Relaxed point defects in BaTiO3 (P4mm)

Each is one defect in a periodic cell, named by the atoms that it adds and removes. Nearby atoms may have rearranged, and its site needn't be the most stable one. Unless it was free, the lattice is the bulk crystal's, which may come from another functional.

O in place of one Ti atom (Ba12O37Ti11, charge -4), loosely relaxed in r2SCAN:
60
Lattice="-3.9724 -7.9449 -4.1122 3.9724 -7.9449 4.1122 -7.9449 3.9724 4.1122" pbc="T T T"
O -4.168 -5.957 -2.823
O -5.898 -7.916 -2.084
Ti -1.973 -9.93 -2.042
Ti -5.914 -5.939 -1.982
O -4.014 -5.956 -1.416
O -1.971 -9.99 -0.109
O -1.957 -1.932 -0.115
Ba -3.869 -8.009 0.019
O -6.065 -5.926 0.021
Ba -3.871 -3.903 0.018
Ba -8.012 -3.912 0.066
O -1.948 -5.965 0.25
O -5.911 -7.934 1.943
O -3.929 -13.886 2.019
O -1.928 -11.933 2.021
O -3.9 -9.971 1.961
O -0.01 -9.846 1.966
O -7.935 -5.983 2.009
Ti -1.966 -5.972 2.024
O 0.014 -5.97 2.023
Ti -5.919 -5.946 2.02
O -9.971 -4.185 1.96
O -5.877 -3.97 1.978
O -0.009 -2.074 1.959
O -7.726 -1.977 1.967
O -3.872 -1.951 1.986
O -5.879 0.009 1.972
Ti -5.961 -9.936 2.057
Ti -1.963 -9.935 2.129
Ti 1.992 -9.933 2.062
O -1.997 -7.979 2.069
O -3.979 -5.973 2.06
Ti 1.988 -5.962 2.094
O -1.987 -3.956 2.07
Ti -5.953 -1.993 2.114
Ti -1.946 -1.978 2.115
O -5.899 -9.927 3.805
O 1.901 -5.957 3.932
O -1.922 -9.959 3.992
Ba -7.864 -7.858 4.044
O -5.962 -5.909 3.972
Ba -8.004 -3.905 4.005
O -5.918 -1.992 3.99
O -1.934 -1.96 3.979
Ba -8.002 -0.075 4.004
O -5.942 1.939 3.964
Ba -7.86 3.882 4.039
Ba 0.035 -7.939 4.09
O -1.953 -5.984 4.129
Ba -3.96 -3.99 4.097
Ba 0.029 -3.989 4.089
Ba -3.97 0.009 4.093
Ba -4.031 -8.004 4.169
O -5.94 -3.916 6.041
O -5.951 -0.065 6.037
O -5.987 -7.734 6.074
Ti -1.944 -5.979 6.127
O -3.94 -5.941 6.081
O -1.947 -3.98 6.053
O -3.941 -1.985 6.062

O in place of one Ti atom (Ba12O37Ti11, charge -6), loosely relaxed in r2SCAN:
60
Lattice="-3.9724 -7.9449 -4.1122 3.9724 -7.9449 4.1122 -7.9449 3.9724 4.1122" pbc="T T T"
O -4.204 -5.883 -2.231
Ti -5.97 -5.962 -2.003
O -1.444 -6.591 -0.937
Ba -3.616 -7.673 -0.291
O -1.979 -9.959 -0.154
Ba -4.068 -3.886 -0.166
O -5.977 -9.8 -0.107
O -5.967 -5.933 -0.11
O -1.976 -1.985 -0.105
Ba -3.946 -11.893 -0.023
Ba -8.035 -3.893 0.064
O -2.397 -5.441 0.572
O -10.05 -4.326 1.628
O -7.601 -1.91 1.692
O -3.971 -9.873 1.892
O -6.001 -7.921 1.924
O -7.962 -6.028 1.934
O -5.899 -4.004 1.932
O -3.897 -1.99 1.903
O -5.845 0.004 1.945
O -2.055 -11.853 1.958
Ti -5.917 -9.885 1.976
Ti -2.001 -9.878 2.008
O -0.02 -9.882 1.96
O -2.008 -7.93 1.966
Ti -9.926 -6.03 1.983
O -0.031 -5.968 2.01
O -0.052 -2.065 1.964
O -2.031 0.048 1.953
Ti 2.003 -9.945 2.109
Ti -5.91 -5.996 2.085
Ti 1.984 -5.949 2.063
Ti -5.898 -1.992 2.055
Ti -1.937 -2.027 2.115
O -4.073 -6.05 2.225
Ti -1.993 -5.947 2.167
O -1.977 -3.873 2.344
O -5.971 -9.902 3.757
O -1.933 -9.886 3.87
O 1.938 -5.938 3.942
Ba -8.168 -0.336 3.862
O -5.983 1.841 3.918
O -5.998 -5.976 3.974
Ba -7.864 -4.051 4.05
O -5.942 -2.014 3.962
Ba -7.92 -11.873 4.078
Ba -7.882 -8.01 4.128
Ba -4.035 -7.991 4.126
Ba 0.014 -7.931 4.074
Ba -3.982 -3.973 4.111
Ba -3.973 0.004 4.059
O -2.015 -6.001 4.156
O -5.994 -7.738 6.03
O -1.986 -3.953 6.039
O -4.017 -1.979 6.031
O -6.011 -0.097 6.007
O -3.985 -5.918 6.086
O -0.036 -5.9 6.085
O -5.961 -3.932 6.083
Ti -1.985 -5.978 6.162

O in place of one Ti atom (Ba12O37Ti11, charge -1, atomic moments summing to 0.9 μB), loosely relaxed in r2SCAN:
60
Lattice="-3.9724 -7.9449 -4.1122 3.9724 -7.9449 4.1122 -7.9449 3.9724 4.1122" pbc="T T T"
O -5.882 -7.874 -2.125
Ti -2.011 -9.979 -1.974
Ti -6.146 -5.946 -1.98
O -3.75 -5.944 -1.965
O -2.405 -5.962 -1.692
O -2.156 -5.954 -0.341
O -1.986 -10.007 -0.085
O -5.968 -5.938 -0.141
O -1.986 -1.916 -0.087
Ba -3.995 -8 -0.014
Ba -11.871 -3.951 0.04
Ba -4.005 -3.918 0.001
Ba -8.031 -3.908 0.094
O -3.949 -9.963 1.943
O -5.926 -7.951 1.929
O -2.026 -7.921 1.937
O -0.09 -5.969 1.944
O -2.023 -4.007 1.941
O -3.899 -1.951 1.945
O -1.917 -11.958 1.982
O -0.034 -9.846 1.979
O -7.907 -6.033 1.984
O -3.952 -5.97 1.957
O -9.938 -4.241 1.976
O -5.919 -3.986 1.951
O -0.021 -2.069 1.976
O -7.746 -1.976 1.994
O -5.928 0.039 1.963
Ti -5.955 -9.941 2.051
Ti -2.002 -9.929 2.086
Ti 1.929 -9.885 2.137
Ti -5.972 -5.956 2.097
Ti 2.016 -5.964 2.107
Ti -5.981 -1.974 2.127
Ti -1.992 -2.013 2.067
Ti -2.025 -5.986 2.24
O -5.988 -9.937 3.807
O -1.986 -9.918 3.933
O -5.964 -5.914 3.942
O -1.987 -2.002 3.933
O -2.016 -5.982 4.033
O 2.014 -5.957 4.018
Ba -7.998 -3.943 4.025
O -5.931 -1.986 4
Ba -8.007 -0.047 4.046
O -5.979 1.936 3.971
Ba -7.887 -7.95 4.121
Ba -0.001 -7.942 4.1
Ba -4.003 -3.96 4.092
Ba -0.001 -3.986 4.082
Ba -3.987 -0.019 4.11
Ba -4.07 -8.012 4.184
O -5.971 -7.672 6.081
O -3.958 -5.884 6.113
O 0.001 -5.936 6.108
O -1.972 -3.994 6.051
O -5.984 -3.905 6.068
O -3.993 -1.994 6.064
O -5.982 -0.08 6.069
Ti -2.09 -5.957 6.255

O in place of one Ti atom (Ba12O37Ti11, charge -3, atomic moments summing to 0.9 μB), loosely relaxed in r2SCAN:
60
Lattice="-3.9724 -7.9449 -4.1122 3.9724 -7.9449 4.1122 -7.9449 3.9724 4.1122" pbc="T T T"
O -4.017 -5.957 -2.72
O -5.863 -7.891 -2.101
Ti -1.992 -9.927 -2.043
Ti -6.067 -5.944 -1.981
O -3.728 -5.945 -1.425
O -1.965 -9.987 -0.121
O -5.957 -5.93 -0.116
O -1.971 -1.932 -0.107
Ba -3.892 -8.016 0.041
Ba -8.029 -3.907 0.073
Ba -3.895 -3.894 0.061
O -1.957 -5.967 0.26
O -5.916 -7.924 1.934
O -7.898 -5.978 1.95
O -3.914 -13.885 1.989
O -1.893 -11.953 1.995
O -3.906 -9.988 1.965
Ti -5.966 -9.943 2.049
O -0.011 -9.848 1.969
Ti -1.975 -5.979 2.04
O 0.015 -5.975 2.047
O -9.961 -4.186 1.961
O -5.89 -3.976 1.963
O 0.003 -2.065 1.958
O -7.737 -1.982 1.978
O -3.868 -1.931 1.986
O -5.892 0.008 1.966
Ti -1.975 -9.944 2.131
Ti 1.939 -9.933 2.091
O -2 -7.99 2.068
O -3.98 -5.969 2.053
Ti 1.991 -5.964 2.101
Ti -5.925 -5.942 2.09
O -1.983 -3.947 2.067
Ti -5.969 -1.985 2.118
Ti -1.949 -1.978 2.115
O -5.94 -9.925 3.795
O -5.947 1.939 3.942
O -1.939 -9.966 3.985
Ba -7.899 -7.867 4.032
O 1.973 -5.96 3.97
O -5.97 -5.91 3.962
Ba -8.024 -3.896 4.014
O -5.925 -1.995 3.997
O -1.94 -1.957 3.974
Ba -8.023 -0.083 4.025
Ba 0.017 -7.93 4.087
O -1.966 -5.983 4.12
Ba -3.962 -3.979 4.089
Ba 0.021 -3.992 4.072
Ba -3.98 -0.004 4.099
Ba -4.038 -8.009 4.169
O -3.951 -1.986 6.049
O -5.946 -0.066 6.043
O -5.986 -7.724 6.078
Ti -2.043 -5.984 6.122
O -3.942 -5.941 6.081
O -1.955 -3.986 6.051
O -5.938 -3.92 6.051
Ba -3.922 -4.055 8.154

Ba in place of one O atom (Ba13O35Ti12, charge +4), loosely relaxed in r2SCAN:
60
Lattice="-3.9724 -7.9449 -4.1122 3.9724 -7.9449 4.1122 -7.9449 3.9724 4.1122" pbc="T T T"
O -3.912 -5.98 -2.13
Ti -5.898 -5.892 -2.017
O -5.891 -5.959 -0.159
O -1.985 -9.86 -0.135
Ba -4.154 -8.141 -0.106
O -9.908 -5.885 -0.051
Ba -2.061 -5.846 -0.078
Ba -7.879 -3.99 -0.051
O -2.039 -2.088 -0.067
Ba -3.874 -11.899 -0.024
Ba -7.929 -7.948 -0.008
Ba -4.259 -3.707 -0.016
Ti -9.928 -2.045 1.445
Ti -5.925 -10.022 1.835
O -4.03 -9.938 1.899
O -5.972 -7.932 1.919
O -2.031 -7.847 1.909
O -1.993 -11.956 1.961
O 1.923 -11.995 2.009
O -0.068 -9.923 1.976
Ti -1.974 -9.791 2.026
O 1.944 -7.98 2.024
O -9.929 -7.902 2.017
O -3.925 -5.966 1.959
O -0.126 -5.959 1.997
O -7.957 -5.931 1.981
O -2.043 -4.094 1.98
O -9.963 -3.881 1.996
O -6.005 -3.931 1.985
O -8.086 -1.963 2.013
O -4.069 -1.982 2.017
Ti -1.976 -1.987 2.006
O -0.086 -2.012 1.999
O -2.018 -0.092 1.973
Ti 2.034 -10.01 2.149
Ti -5.865 -6.029 2.077
Ti 2.045 -5.995 2.127
Ti -9.821 -5.942 2.103
O -5.99 0.032 2.058
Ti -5.973 -1.968 2.203
Ti -1.941 -5.931 2.543
O -5.969 -9.928 3.826
O -2.074 -9.832 3.888
O -5.926 -6.008 3.946
Ba -7.97 -7.915 4.035
O 1.979 -5.976 3.987
O -2.041 -2.056 4.008
O -6.038 -1.984 4.037
Ba 0.044 -7.964 4.15
Ba -3.974 -7.942 4.114
Ba -7.754 -4.139 4.094
Ba -4.039 -3.97 4.124
Ba -7.706 0.194 4.155
O -1.998 -5.965 4.273
O -2.008 -3.968 6.095
O -4.033 -2.003 6.073
O -4.053 -5.979 6.166
O 0.003 -5.963 6.152
Ti -1.879 -5.96 6.298
Ba -4.031 -4.021 8.151

Ti in place of one O atom (Ba12O35Ti13, charge +2), loosely relaxed in r2SCAN:
60
Lattice="-3.9724 -7.9449 -4.1122 3.9724 -7.9449 4.1122 -7.9449 3.9724 4.1122" pbc="T T T"
O -3.964 -6.087 -2.384
O -5.736 -7.957 -2.08
Ti -5.895 -5.972 -1.987
Ti -3.467 -7.969 -1.728
O -2.276 -9.339 -0.641
O -2.263 -6.512 -0.598
O -2.029 -1.989 -0.197
O -5.887 -5.942 -0.134
Ba -7.894 -3.999 -0.067
Ba -3.882 -11.853 0.005
Ba -7.869 -7.98 -0.04
Ba -0.067 -7.92 -0.018
Ba -3.899 -4.04 0.01
O -5.877 -2.033 -0.011
Ba -4.15 -7.918 0.674
O 0.017 -1.891 1.703
Ti -9.836 -6.107 1.804
Ti -9.832 -1.865 1.829
O -0.038 -9.916 1.923
O -0.033 -5.961 1.912
O -7.953 -5.888 1.95
O -7.949 -2.021 1.94
O -1.913 -11.893 1.972
Ti 1.933 -5.992 2.048
O -5.943 -3.965 2.03
O -1.908 -4.004 1.961
O -3.908 -1.98 2.013
O -5.927 -0.016 1.986
Ti -5.997 -10.003 2.104
O -3.909 -9.989 2.083
Ti 1.936 -9.909 2.059
O -1.966 -7.936 2.138
O -3.94 -5.879 2.13
Ti -5.881 -1.983 2.132
Ti -1.92 -1.983 2.121
O -6.066 -7.913 2.16
Ti -5.989 -5.87 2.213
Ti -1.938 -9.937 2.309
Ti -1.931 -5.932 2.293
O 1.957 -5.971 3.894
O -5.941 -9.991 3.976
O -6.004 -5.922 4.041
O -5.956 -1.965 3.993
O -1.894 -2.01 4.003
Ba -7.962 -0.007 4.036
O -5.902 1.973 3.952
Ba -7.987 -7.953 4.066
Ba 0.074 -7.956 4.136
O -1.892 -5.917 4.09
Ba -3.959 -3.951 4.094
Ba -3.948 -7.909 4.179
O -3.958 -5.98 6.05
O -5.985 -3.97 6.044
O -3.953 -1.995 6.045
O -6.018 -7.943 6.082
O 0.065 -5.988 6.088
O -1.948 -3.979 6.092
O -5.986 -0.015 6.079
Ti -1.916 -5.994 6.164
Ba -4.024 -4.01 7.865

Ti in place of one O atom (Ba12O35Ti13, charge +4), loosely relaxed in r2SCAN:
60
Lattice="-3.9724 -7.9449 -4.1122 3.9724 -7.9449 4.1122 -7.9449 3.9724 4.1122" pbc="T T T"
O -3.948 -6.173 -2.402
O -5.713 -7.971 -2.065
Ti -5.946 -5.946 -1.963
Ti -3.529 -7.971 -1.733
O -2.283 -9.315 -0.683
O -2.272 -6.55 -0.66
O -2.033 -1.995 -0.229
Ba -0.051 -11.94 -0.053
O -5.872 -5.955 -0.129
Ba -7.893 -3.997 -0.072
Ba -3.876 -11.842 0.026
Ba -7.86 -7.977 -0.044
Ba -0.082 -7.917 -0.024
Ba -3.898 -4.055 0.024
O -5.859 -2.034 -0.005
Ba -4.133 -7.922 0.717
O 0.02 -1.83 1.707
Ti -9.825 -6.124 1.798
Ti -9.823 -1.839 1.809
O -0.03 -9.921 1.905
O -0.029 -5.947 1.905
O -7.941 -2.007 1.947
O -3.861 -13.941 1.991
O -1.874 -11.923 1.989
O -7.951 -5.885 1.963
O -5.935 -3.963 2.017
O -1.883 -3.969 1.974
O -3.887 -1.973 2.022
O -5.917 -0.009 1.971
Ti -6.047 -10.019 2.103
O -3.842 -9.995 2.093
Ti 1.858 -9.898 2.053
O -1.938 -7.921 2.148
Ti 1.883 -5.99 2.053
O -3.889 -5.871 2.136
Ti -5.915 -1.996 2.143
Ti -1.972 -2.016 2.145
O -6.069 -7.897 2.15
Ti -6.014 -5.881 2.22
Ti -1.95 -9.936 2.331
Ti -1.936 -5.941 2.322
O 1.957 -5.966 3.87
O -5.937 -9.976 3.971
O -5.993 -5.927 4.032
O -5.955 -1.957 3.974
O -1.889 -1.997 4.006
Ba -7.979 0.005 4.039
O -5.9 1.976 3.954
O -1.867 -5.902 4.102
Ba -3.97 -3.958 4.095
Ba 0.073 -7.951 4.163
Ba -3.951 -7.905 4.168
O -5.991 -3.972 6.023
O -3.93 -1.995 6.049
O -6.008 -7.949 6.083
O -3.892 -5.987 6.05
O -1.933 -3.96 6.084
O -5.981 -0.01 6.077
Ti -1.985 -6.015 6.179
Ba -4.068 -4.015 7.841

Ti in place of one O atom (Ba12O35Ti13, charge +6), relaxed in r2SCAN:
60
Lattice="-3.9724 -7.9449 -4.1122 3.9724 -7.9449 4.1122 -7.9449 3.9724 4.1122" pbc="T T T"
O -3.933 -6.255 -2.557
O -7.792 -6.003 -2.092
O -5.607 -7.965 -1.861
Ti -5.963 -5.878 -1.938
Ti -3.725 -7.953 -1.811
O -2.322 -9.127 -0.901
O -2.367 -6.579 -0.766
O -2.053 -1.979 -0.254
O -5.827 -9.974 -0.085
O -9.864 -5.88 -0.106
O -5.833 -5.94 -0.108
Ba -7.856 -3.992 -0.051
Ba -7.835 -7.989 -0.035
Ba -0.105 -7.908 -0.042
O -5.85 -2.021 0.037
Ba -3.872 -11.869 0.062
Ba -3.897 -4.04 0.068
Ba -4.092 -7.93 0.732
O 0.01 -1.759 1.584
Ti -9.816 -6.183 1.751
Ti -9.824 -1.768 1.796
O -0.052 -9.925 1.877
O -0.041 -5.94 1.891
O -1.843 -11.93 2.017
Ti 1.797 -9.887 2.033
Ti 1.847 -6.004 2.042
O -7.951 -5.93 1.971
O -5.938 -3.963 2.043
O -1.863 -3.969 1.996
O -7.952 -1.989 1.982
O -3.851 -1.97 2.047
O -5.89 0.005 2.024
Ti -6.04 -10.017 2.102
O -3.806 -10.006 2.094
O -3.867 -5.88 2.146
O -6.026 -7.954 2.181
O -1.921 -7.925 2.165
Ti -6.005 -5.877 2.224
Ti -1.989 -2.101 2.177
Ti -5.934 -1.983 2.172
Ti -1.944 -9.926 2.379
Ti -1.929 -5.968 2.354
O 1.943 -5.985 3.858
O -5.913 -10.071 4.026
Ba -8.001 -7.979 4.028
O -5.995 -5.941 4.029
O -5.957 -1.946 3.992
Ba -7.995 0.015 4.028
O -1.842 -5.912 4.13
Ba -3.981 -3.966 4.1
Ba 0.079 -7.954 4.195
Ba -3.942 -7.902 4.171
O -3.856 -6.011 6.044
O -6.026 -3.973 5.987
O -3.911 -1.986 6.046
O -6.031 -7.936 6.086
O -1.918 -3.973 6.099
O -6.003 -0.005 6.103
Ti -1.997 -6.007 6.168
Ba -4.105 -4.025 7.707

Ti in place of one O atom (Ba12O35Ti13, charge +3, atomic moments summing to 0.9 μB), loosely relaxed in r2SCAN:
60
Lattice="-3.9724 -7.9449 -4.1122 3.9724 -7.9449 4.1122 -7.9449 3.9724 4.1122" pbc="T T T"
O -3.974 -6.093 -2.372
O -5.737 -7.966 -2.082
Ti -5.907 -5.962 -1.979
Ti -3.445 -7.969 -1.733
O -2.255 -9.355 -0.63
O -2.248 -6.506 -0.595
O -2.026 -1.99 -0.209
O -5.886 -5.95 -0.143
Ba -7.887 -3.993 -0.074
Ba -3.888 -11.853 0.012
Ba -7.866 -7.981 -0.041
Ba -0.065 -7.92 -0.015
Ba -3.903 -4.041 0.012
O -5.872 -2.03 -0.021
Ba -4.155 -7.921 0.677
O 0.004 -1.899 1.725
Ti -9.827 -6.109 1.811
Ti -9.824 -1.858 1.833
O -0.037 -9.916 1.925
O -0.031 -5.961 1.921
O -7.944 -5.888 1.947
O -7.941 -2.01 1.937
O -1.914 -11.905 1.969
O -5.939 -3.961 2.012
O -1.913 -3.994 1.956
O -3.91 -1.973 2.013
O -5.929 -0.007 1.973
Ti -6.019 -10.013 2.115
O -3.893 -9.988 2.089
Ti 1.927 -9.909 2.065
O -1.965 -7.925 2.129
Ti 1.917 -5.987 2.062
O -3.931 -5.881 2.129
Ti -5.891 -1.99 2.136
Ti -1.93 -1.994 2.126
O -6.066 -7.907 2.151
Ti -5.999 -5.873 2.217
Ti -1.942 -9.932 2.305
Ti -1.939 -5.938 2.294
O 1.959 -5.968 3.887
O -5.908 1.981 3.949
O -5.949 -9.993 3.976
O -6.003 -5.921 4.03
O -5.953 -1.963 3.975
O -1.901 -2.002 3.993
Ba -7.965 -0.011 4.041
Ba -7.985 -7.954 4.066
Ba 0.07 -7.955 4.141
O -1.893 -5.91 4.086
Ba -3.961 -3.956 4.093
Ba -3.943 -7.904 4.166
O -5.975 -3.969 6.044
O -6.012 -7.939 6.078
O -3.945 -5.98 6.06
O 0.068 -5.993 6.097
O -1.944 -3.971 6.081
O -3.939 -2 6.058
O -5.984 -0.021 6.067
Ti -1.934 -6.006 6.179
Ba -4.039 -4.014 7.869

Ti in place of one O atom (Ba12O35Ti13, charge +5, atomic moments summing to 0.8 μB), loosely relaxed in r2SCAN:
60
Lattice="-3.9724 -7.9449 -4.1122 3.9724 -7.9449 4.1122 -7.9449 3.9724 4.1122" pbc="T T T"
O -3.952 -6.168 -2.46
O -7.815 -5.998 -2.104
O -5.651 -7.971 -2.004
Ti -5.948 -5.921 -1.948
Ti -3.611 -7.96 -1.785
O -2.297 -9.249 -0.783
O -2.298 -6.611 -0.755
O -2.043 -1.986 -0.243
O -5.845 -9.953 -0.09
O -5.853 -5.951 -0.116
Ba -7.87 -3.998 -0.066
Ba -3.875 -11.856 0.047
Ba -7.843 -7.983 -0.047
Ba -0.092 -7.917 -0.035
Ba -3.903 -4.044 0.05
O -5.853 -2.022 0.015
Ba -4.111 -7.923 0.728
O 0.016 -1.829 1.658
Ti -9.833 -6.178 1.776
Ti -9.831 -1.782 1.791
O -0.038 -9.924 1.895
O -0.033 -5.941 1.895
O -5.9 -11.902 1.984
O -1.867 -11.921 2.008
Ti 1.83 -9.887 2.044
Ti 1.864 -6.005 2.045
O -7.958 -5.902 1.962
O -5.938 -3.957 2.028
O -1.874 -3.968 1.986
O -7.949 -1.99 1.955
O -3.87 -1.969 2.035
O -5.906 0.01 2.003
Ti -6.044 -10.028 2.096
O -3.83 -9.996 2.1
O -3.872 -5.871 2.14
O -6.056 -7.909 2.169
O -1.926 -7.919 2.155
Ti -6.02 -5.892 2.222
Ti -1.972 -2.053 2.163
Ti -5.923 -2.003 2.156
Ti -1.933 -5.949 2.345
Ti -1.948 -9.932 2.354
O 1.946 -5.976 3.858
O -5.931 -10.025 4.004
Ba -8.005 -7.974 4.048
O -5.996 -5.931 4.032
O -5.957 -1.951 3.981
Ba -7.989 0.008 4.033
O -5.904 2.032 3.99
O -1.854 -5.903 4.123
Ba -3.974 -3.963 4.093
Ba 0.077 -7.952 4.188
Ba -3.94 -7.898 4.165
O -3.877 -5.991 6.05
O -6.007 -3.973 6.006
O -3.921 -1.993 6.048
O -6.01 -7.937 6.092
O -5.977 -0.015 6.091
Ti -1.991 -6.022 6.178
Ba -4.092 -4.017 7.786

Ti in place of one Ba atom (Ba11O36Ti13, charge +2), loosely relaxed in r2SCAN:
60
Lattice="-3.9724 -7.9449 -4.1122 3.9724 -7.9449 4.1122 -7.9449 3.9724 4.1122" pbc="T T T"
Ti -3.94 -7.925 -3.078
O -3.969 -6.188 -2.302
Ti -6.052 -5.887 -2.032
O -2.027 -9.915 -0.193
O -5.936 -5.999 -0.207
O -2.018 -5.986 -0.188
O -1.982 -1.98 -0.17
Ba -7.968 -3.967 -0.022
Ba -3.977 -3.981 -0.029
Ba -3.981 -7.963 0.138
O -10.161 -3.976 1.814
O -0.001 -1.748 1.774
O -1.745 0.003 1.769
O -7.986 -5.917 1.947
O -5.948 -3.97 1.94
O -1.937 -3.937 1.935
O -3.943 -1.943 1.942
O -1.943 -11.955 1.95
O -3.988 -9.959 1.996
O -0.018 -9.93 1.96
O -5.979 -7.951 1.987
O -1.986 -7.949 1.979
O -0.014 -5.963 1.956
O -3.984 -5.94 1.972
O -7.981 -2.027 1.952
O -5.979 -0.019 1.956
Ti -1.956 -9.908 2.129
Ti 2.014 -9.856 2.135
Ti -9.843 -6.047 2.09
Ti -1.917 -5.979 2.114
Ti 2.063 -6.03 2.138
Ti -5.902 -5.932 2.132
Ti -2.056 -2.061 2.065
Ti -5.959 -1.956 2.105
Ti -9.856 -1.898 2.096
Ti -5.989 -9.966 2.159
O -1.982 -5.951 3.937
O 2.01 -5.971 3.948
O -5.961 -1.991 3.93
O -1.955 -1.955 3.879
O -6.019 -9.992 3.974
O -1.979 -9.942 3.958
O -5.964 -5.947 3.959
O -5.987 2.016 3.95
Ba -7.923 -7.955 4.073
Ba -3.968 -7.943 4.083
Ba 0.01 -7.933 4.086
Ba -7.944 -3.976 4.074
Ba -3.97 -3.969 4.106
Ba -0.001 -3.968 4.094
Ba -7.926 0.014 4.075
Ba -3.969 -0.005 4.095
O -3.994 -5.989 6.044
O -5.991 -3.976 6.045
O -1.974 -3.988 6.026
O -3.991 -1.966 6.028
O -6.011 -7.987 6.067
O 0.029 -5.999 6.073
O -6.007 0.031 6.06
Ti -2.085 -5.895 6.248

Ti in place of one Ba atom (Ba11O36Ti13, charge +1, atomic moments summing to 0.9 μB), loosely relaxed in r2SCAN:
60
Lattice="-3.9724 -7.9449 -4.1122 3.9724 -7.9449 4.1122 -7.9449 3.9724 4.1122" pbc="T T T"
Ti -3.963 -7.937 -3.058
O -3.971 -6.107 -2.279
Ti -6.04 -5.898 -2.027
O -2.012 -9.918 -0.183
O -5.949 -5.982 -0.194
O -2.008 -5.981 -0.179
O -1.997 -1.99 -0.173
Ba -7.969 -3.97 -0.031
Ba -3.981 -3.981 -0.032
Ba -3.987 -7.958 0.108
O -10.083 -3.977 1.829
O -0.008 -1.836 1.813
O -1.839 0.001 1.814
O -1.953 -11.945 1.945
O -5.959 -3.974 1.941
O -1.956 -3.947 1.934
O -3.952 -1.959 1.942
O -5.977 -0.023 1.948
O -3.98 -9.953 1.977
O -0.016 -9.93 1.959
O -5.981 -7.948 1.97
O -1.987 -7.95 1.964
O -0.018 -5.961 1.954
O -7.981 -5.926 1.952
O -3.986 -5.944 1.961
O -7.974 -2.019 1.954
Ti -1.961 -9.913 2.118
Ti 2.017 -9.86 2.136
Ti -9.86 -6.032 2.093
Ti -1.921 -5.976 2.106
Ti 2.067 -6.027 2.142
Ti -5.906 -5.94 2.119
Ti -5.958 -1.957 2.099
Ti -2.041 -2.049 2.076
Ti -9.877 -1.913 2.097
Ti -5.981 -9.962 2.155
O 1.994 -5.959 3.945
O -1.984 -5.95 3.933
O -5.958 -1.99 3.927
O -1.972 -1.973 3.897
O -5.963 1.986 3.941
O -5.974 -9.947 3.961
O -1.984 -9.941 3.952
O -5.963 -5.952 3.95
Ba -7.922 -7.957 4.088
Ba -3.965 -7.941 4.07
Ba 0.01 -7.932 4.091
Ba -7.938 -3.975 4.081
Ba -3.97 -3.974 4.098
Ba 0.003 -3.968 4.087
Ba -7.926 0.017 4.088
Ba -3.967 0.003 4.083
O -3.988 -5.995 6.039
O -5.993 -3.974 6.036
O -1.97 -3.985 6.028
O -3.987 -1.959 6.029
O -5.992 -7.978 6.071
O 0.024 -5.984 6.064
O -5.989 0.024 6.064
Ti -2.075 -5.893 6.249
